Relaxed surfaces of Rb2CsVSSe3 (Pnma)

Miller indices refer to the conventional cell with roughly a = 9.8 Å, b = 11.1 Å, c = 9.8 Å. A slab's termination, or an adsorbate's site, needn't be the most stable one. Unless it was free, the lattice is the bulk crystal's, which may come from another functional.

A (010) slab (4 Cs, 8 Rb, 4 S, 12 Se and 4 V atoms), relaxed in r2SCAN+rVV10:
32
Lattice="9.8261 0 0 0 9.7911 0 0 0 26.5132" pbc="T T F"
Rb 9.395 2.012 8.301
Rb 4.482 2.884 8.301
Se 8.055 5.248 8.551
Se 3.142 9.439 8.551
Cs 1.463 6.131 10.29
Cs 6.376 8.556 10.29
V 2.11 0.315 10.456
Se 6.92 2.282 10.482
Se 2.007 2.614 10.482
V 7.023 4.58 10.456
S 5.014 5.34 10.534
S 0.101 9.347 10.534
Se 8.155 5.309 12.289
Se 3.242 9.378 12.289
Rb 9.395 2.004 12.84
Rb 4.482 2.892 12.84
Rb 5.344 6.899 13.673
Rb 0.431 7.787 13.673
Se 6.584 0.414 14.225
Se 1.671 4.482 14.225
S 9.726 0.445 15.979
S 4.812 4.451 15.979
Se 7.819 7.177 16.031
Se 2.906 7.509 16.031
V 2.803 5.211 16.057
V 7.717 9.476 16.057
Cs 3.45 1.235 16.223
Cs 8.363 3.66 16.223
Se 6.684 0.352 17.962
Se 1.771 4.543 17.962
Rb 5.345 6.907 18.212
Rb 0.431 7.78 18.212

A (010) slab with H added as an adsorbate (4 Cs, 1 H, 8 Rb, 4 S, 12 Se and 4 V atoms, net moment 1 μB), relaxed in r2SCAN+rVV10 with the first 16 atoms held:
33
Lattice="0 9.7911 0 -9.8261 0 0 0 0 26.5132" pbc="T T F"
Rb -0.431 2.012 7.051
Rb -5.345 2.884 7.051
Se -1.771 5.248 7.301
Se -6.684 9.439 7.301
Cs -8.363 6.131 9.04
Cs -3.45 8.556 9.04
V -7.717 0.315 9.206
Se -2.906 2.282 9.232
Se -7.819 2.614 9.232
V -2.803 4.58 9.206
S -4.812 5.34 9.284
S -9.726 9.347 9.284
Se -1.671 5.309 11.039
Se -6.584 9.378 11.039
Rb -0.431 2.004 11.59
Rb -5.344 2.892 11.59
Rb -4.535 6.891 12.496
Rb -9.337 7.756 12.467
Se -3.23 0.399 12.904
Se -8.18 4.413 12.973
S -0.106 0.527 14.684
Cs -6.325 1.077 14.768
S -4.99 4.363 14.85
V -7.005 5.108 14.795
Se -1.973 7.23 14.786
V -2.101 9.522 14.761
Cs -1.533 3.719 14.878
Se -7.005 7.466 14.994
Se -3.144 0.414 16.656
Se -8.184 4.799 16.924
Rb -4.45 6.933 16.966
H -8.325 3.338 17.072
Rb -9.521 8.062 17.07

A (010) slab with H added as an adsorbate (4 Cs, 1 H, 8 Rb, 4 S, 12 Se and 4 V atoms, net moment 1 μB), relaxed in r2SCAN+rVV10 with the first 16 atoms held:
33
Lattice="0 9.7911 0 -9.8261 0 0 0 0 26.5132" pbc="T T F"
Rb -0.431 2.012 7.051
Rb -5.345 2.884 7.051
Se -1.771 5.248 7.301
Se -6.684 9.439 7.301
Cs -8.363 6.131 9.04
Cs -3.45 8.556 9.04
V -7.717 0.315 9.206
Se -2.906 2.282 9.232
Se -7.819 2.614 9.232
V -2.803 4.58 9.206
S -4.812 5.34 9.284
S -9.726 9.347 9.284
Se -1.671 5.309 11.039
Se -6.584 9.378 11.039
Rb -0.431 2.004 11.59
Rb -5.344 2.892 11.59
Rb -4.445 6.838 12.329
Rb -9.434 7.844 12.384
Se -8.162 4.582 12.92
Se -3.306 0.39 13.014
S -0.138 0.472 14.743
S -4.942 4.565 14.672
H -5.43 8.074 14.675
V -7.04 5.25 14.803
Se -2.01 7.181 14.792
Se -6.866 7.717 14.786
V -2.141 9.469 14.834
Cs -1.48 3.693 14.938
Cs -6.347 1.465 15.13
Se -3.176 0.282 16.763
Se -8.019 4.742 16.804
Rb -9.434 7.904 17.027
Rb -4.452 6.734 17.057

A (010) slab (4 Cs, 8 Rb, 4 S, 12 Se and 4 V atoms), relaxed in r2SCAN+rVV10 with the first 16 atoms held:
32
Lattice="0 9.7911 0 -9.8261 0 0 0 0 26.5132" pbc="T T F"
Rb -0.431 2.012 7.051
Rb -5.345 2.884 7.051
Se -1.771 5.248 7.301
Se -6.684 9.439 7.301
Cs -8.363 6.131 9.04
Cs -3.45 8.556 9.04
V -7.717 0.315 9.206
Se -2.906 2.282 9.232
Se -7.819 2.614 9.232
V -2.803 4.58 9.206
S -4.812 5.34 9.284
S -9.726 9.347 9.284
Se -1.671 5.309 11.039
Se -6.584 9.378 11.039
Rb -0.431 2.004 11.59
Rb -5.344 2.892 11.59
Rb -4.479 6.905 12.407
Rb -9.395 7.784 12.406
Se -3.244 0.409 12.933
Se -8.155 4.488 12.958
S -0.107 0.456 14.693
S -5.014 4.46 14.714
V -7.02 5.225 14.788
Se -2.008 7.185 14.762
Se -6.918 7.524 14.757
V -2.116 9.484 14.774
Cs -6.386 1.255 14.933
Cs -1.46 3.669 14.958
Se -3.149 0.374 16.672
Se -8.051 4.561 16.695
Rb -4.482 6.929 16.939
Rb -9.391 7.798 16.931
